Relaxed surfaces of NaGaTe2 (I4/mcm)

Miller indices refer to the conventional cell with roughly a = 8.2 Å, c = 6.8 Å. A slab's termination, or an adsorbate's site, needn't be the most stable one. Unless it was free, the lattice is the bulk crystal's, which may come from another functional.

A (110) slab (12 Ga, 12 Na and 24 Te atoms), relaxed in r2SCAN:
48
Lattice="6.8566 0 0 0 11.6612 0 0 0 32.3118" pbc="T T F"
Na 5.142 0 8.073
Na 5.142 5.831 8.073
Te 6.637 2.915 8.24
Te 3.648 8.746 8.24
Ga 1.571 2.915 10.218
Ga 1.857 8.746 10.218
Te 3.304 0.92 10.363
Ga 5.026 2.915 10.368
Te 3.304 4.911 10.363
Te 0.124 6.75 10.363
Ga 5.259 8.746 10.368
Te 0.124 10.742 10.363
Te 6.805 2.915 12.316
Te 3.48 8.746 12.316
Na 5.142 0 13.245
Na 5.142 5.831 13.245
Na 1.714 0 13.258
Na 1.714 5.831 13.258
Te 3.412 2.915 14.137
Te 0.016 8.746 14.137
Te 6.843 0.895 16.156
Ga 1.7 2.915 16.156
Ga 5.124 2.915 16.156
Te 6.843 4.935 16.156
Te 3.442 6.726 16.156
Ga 1.728 8.746 16.156
Ga 5.161 8.746 16.156
Te 3.442 10.766 16.156
Te 3.412 2.915 18.175
Te 0.016 8.746 18.175
Na 1.714 0 19.054
Na 5.142 0 19.067
Na 1.714 5.831 19.054
Na 5.142 5.831 19.067
Te 6.805 2.915 19.996
Te 3.48 8.746 19.996
Te 3.304 0.92 21.949
Ga 5.026 2.915 21.944
Te 3.304 4.911 21.949
Te 0.124 6.75 21.949
Ga 5.259 8.746 21.944
Te 0.124 10.742 21.949
Ga 1.571 2.915 22.093
Ga 1.857 8.746 22.093
Te 6.637 2.915 24.072
Te 3.648 8.746 24.072
Na 5.142 0 24.239
Na 5.142 5.831 24.239

A (100) slab (6 Ga, 6 Na and 12 Te atoms), relaxed in r2SCAN:
24
Lattice="6.8566 0 0 0 8.2457 0 0 0 25.9247" pbc="T T F"
Te 3.428 2.607 7.293
Te 0 5.639 7.293
Ga 1.714 4.123 8.607
Ga 5.142 4.123 8.607
Na 1.714 0 9.11
Na 5.142 0 9.11
Te 0 2.686 10.074
Te 3.428 5.56 10.074
Te 3.428 1.476 11.577
Te 0 6.77 11.577
Ga 1.714 0 12.962
Ga 5.142 0 12.962
Na 1.714 4.123 12.962
Na 5.142 4.123 12.962
Te 0 1.476 14.347
Te 3.428 6.77 14.347
Te 3.428 2.686 15.85
Te 0 5.56 15.85
Na 1.714 0 16.815
Na 5.142 0 16.815
Ga 1.714 4.123 17.318
Ga 5.142 4.123 17.318
Te 0 2.607 18.631
Te 3.428 5.639 18.631

A (301) slab (10 Ga, 10 Na and 20 Te atoms), relaxed in r2SCAN:
40
Lattice="8.2457 0 0 -4.1229 11.0805 0 0 0 27.6786" pbc="T T F"
Te 5.674 2.463 7.386
Na -0.344 5.207 8.415
Ga 4.554 4.509 8.472
Te 5.301 6.858 8.458
Te -1.542 10.392 8.544
Ga 4.081 1.352 9.221
Na -0.104 1.661 9.621
Te 2.638 3.503 9.9
Te 1.433 7.224 9.932
Ga -0.11 9.309 10.475
Na 4.233 9.348 10.634
Te 5.55 0.299 11.167
Te -1.478 4.079 11.327
Na 4.183 6.202 11.691
Ga 0.017 6.215 11.918
Te 1.463 0.934 12.528
Te -1.464 8.311 12.539
Ga 0.005 3.03 13.258
Na 4.065 3.115 13.394
Te 2.687 8.763 13.786
Te 1.435 5.158 13.893
Na 0.058 10.806 14.285
Ga 4.117 10.891 14.42
Te 5.587 5.609 15.14
Te 6.783 1.906 15.151
Ga 4.106 7.705 15.761
Na -0.06 7.718 15.988
Te -2.645 9.842 16.351
Te 2.696 2.541 16.512
Na -0.111 4.573 17.045
Ga 4.233 4.611 17.204
Te 2.69 6.697 17.747
Te 1.485 10.418 17.778
Na 0.104 1.179 18.057
Ga 4.165 1.488 18.458
Te 5.665 3.528 19.134
Te -1.179 7.063 19.22
Ga -0.431 9.411 19.207
Na 4.467 8.714 19.263
Te 2.572 0.377 20.292

A (211) slab (8 Ga, 8 Na and 16 Te atoms), relaxed in r2SCAN:
32
Lattice="6.7638 0 0 -1.5508 10.6113 0 0 0 26.1869" pbc="T T F"
Te 0.453 1.258 7.619
Na 2.836 7.225 7.717
Ga 2.916 1.888 7.901
Te 3.976 4.126 7.882
Te -0.768 7.377 8.087
Te 2.474 10.275 8.688
Ga -0.132 9.799 8.952
Na 1.009 4.611 9.19
Na 5.59 2.222 10.346
Ga 5.155 7.26 10.614
Te 2.523 6.961 10.961
Te 2.456 2.472 11.424
Te -0.874 9.637 11.484
Te 5.997 5.154 11.967
Na 2.595 10.145 12.193
Ga 3.391 4.809 12.253
Ga 1.635 2.333 13.934
Na 0.881 7.608 13.994
Te 5.793 1.988 14.22
Te 4.349 8.116 14.703
Te 2.57 4.67 14.763
Te 2.503 0.181 15.226
Ga 5.084 10.494 15.573
Na -0.564 4.92 15.841
Na 4.017 2.531 16.997
Ga 3.607 7.955 17.235
Te 1.002 7.478 17.499
Te 4.244 10.376 18.1
Te 1.051 3.016 18.305
Ga 2.11 5.254 18.286
Na 0.639 10.528 18.47
Te 4.573 5.884 18.568

A (110) slab (16 Ga, 16 Na and 32 Te atoms), relaxed in r2SCAN with the first 24 atoms held:
64
Lattice="6.8566 0 0 0 11.6612 0 0 0 38.1424" pbc="T T F"
Te 0 0.894 16.156
Ga 1.714 2.915 16.156
Ga 5.142 2.915 16.156
Te 0 4.937 16.156
Te 3.428 6.724 16.156
Ga 1.714 8.746 16.156
Ga 5.142 8.746 16.156
Te 3.428 10.768 16.156
Te 3.428 2.915 18.178
Te 0 8.746 18.178
Na 1.714 0 19.071
Na 5.142 0 19.071
Na 1.714 5.831 19.071
Na 5.142 5.831 19.071
Te 0 2.915 19.965
Te 3.428 8.746 19.965
Te 3.428 0.894 21.986
Ga 1.714 2.915 21.986
Ga 5.142 2.915 21.986
Te 3.428 4.937 21.986
Te 0 6.724 21.986
Ga 1.714 8.746 21.986
Ga 5.142 8.746 21.986
Te 0 10.768 21.986
Na 5.142 0 8.076
Na 5.142 5.831 8.076
Te 6.639 2.915 8.242
Te 3.646 8.746 8.242
Ga 1.573 2.915 10.22
Ga 1.855 8.746 10.22
Te 3.306 0.919 10.362
Ga 5.029 2.915 10.371
Te 3.306 4.911 10.362
Te 0.122 6.75 10.362
Ga 5.256 8.746 10.371
Te 0.122 10.742 10.362
Te 6.81 2.915 12.318
Te 3.475 8.746 12.318
Na 1.714 0 13.259
Na 5.142 0 13.255
Na 1.714 5.831 13.259
Na 5.142 5.831 13.255
Te 3.427 2.915 14.138
Te 0.002 8.746 14.138
Te 6.855 2.915 24.004
Te 3.43 8.746 24.004
Na 1.714 0 24.888
Na 5.142 0 24.884
Na 1.714 5.831 24.888
Na 5.142 5.831 24.884
Te 3.382 2.915 25.824
Te 0.046 8.746 25.824
Te 6.735 0.919 27.78
Ga 1.601 2.915 27.772
Te 6.735 4.911 27.78
Te 3.55 6.75 27.78
Ga 1.827 8.746 27.772
Te 3.55 10.742 27.78
Ga 5.002 2.915 27.923
Ga 5.283 8.746 27.923
Te 3.211 2.915 29.9
Te 0.217 8.746 29.9
Na 1.714 0 30.067
Na 1.714 5.831 30.067

A (100) slab (10 Ga, 10 Na and 20 Te atoms), relaxed in r2SCAN with the first 12 atoms held:
40
Lattice="6.8566 0 0 0 8.2457 0 0 0 34.1704" pbc="T T F"
Te 0 1.43 14.392
Te 3.428 6.816 14.392
Te 3.428 2.693 15.656
Te 0 5.552 15.656
Na 1.714 0 17.085
Na 5.142 0 17.085
Ga 1.714 4.123 17.085
Ga 5.142 4.123 17.085
Te 0 2.693 18.515
Te 3.428 5.552 18.515
Te 3.428 1.43 19.779
Te 0 6.816 19.779
Te 3.428 2.608 7.311
Te 0 5.638 7.311
Ga 1.714 4.123 8.624
Ga 5.142 4.123 8.624
Na 1.714 0 9.121
Na 5.142 0 9.121
Te 0 2.69 10.098
Te 3.428 5.555 10.098
Te 3.428 1.458 11.568
Te 0 6.788 11.568
Na 1.714 4.123 12.899
Na 5.142 4.123 12.899
Ga 1.714 0 12.979
Ga 5.142 0 12.979
Ga 1.714 0 21.191
Ga 5.142 0 21.191
Na 1.714 4.123 21.271
Na 5.142 4.123 21.271
Te 0 1.458 22.603
Te 3.428 6.788 22.603
Te 3.428 2.69 24.073
Te 0 5.555 24.073
Na 1.714 0 25.049
Na 5.142 0 25.049
Ga 1.714 4.123 25.546
Ga 5.142 4.123 25.546
Te 0 2.608 26.86
Te 3.428 5.638 26.86
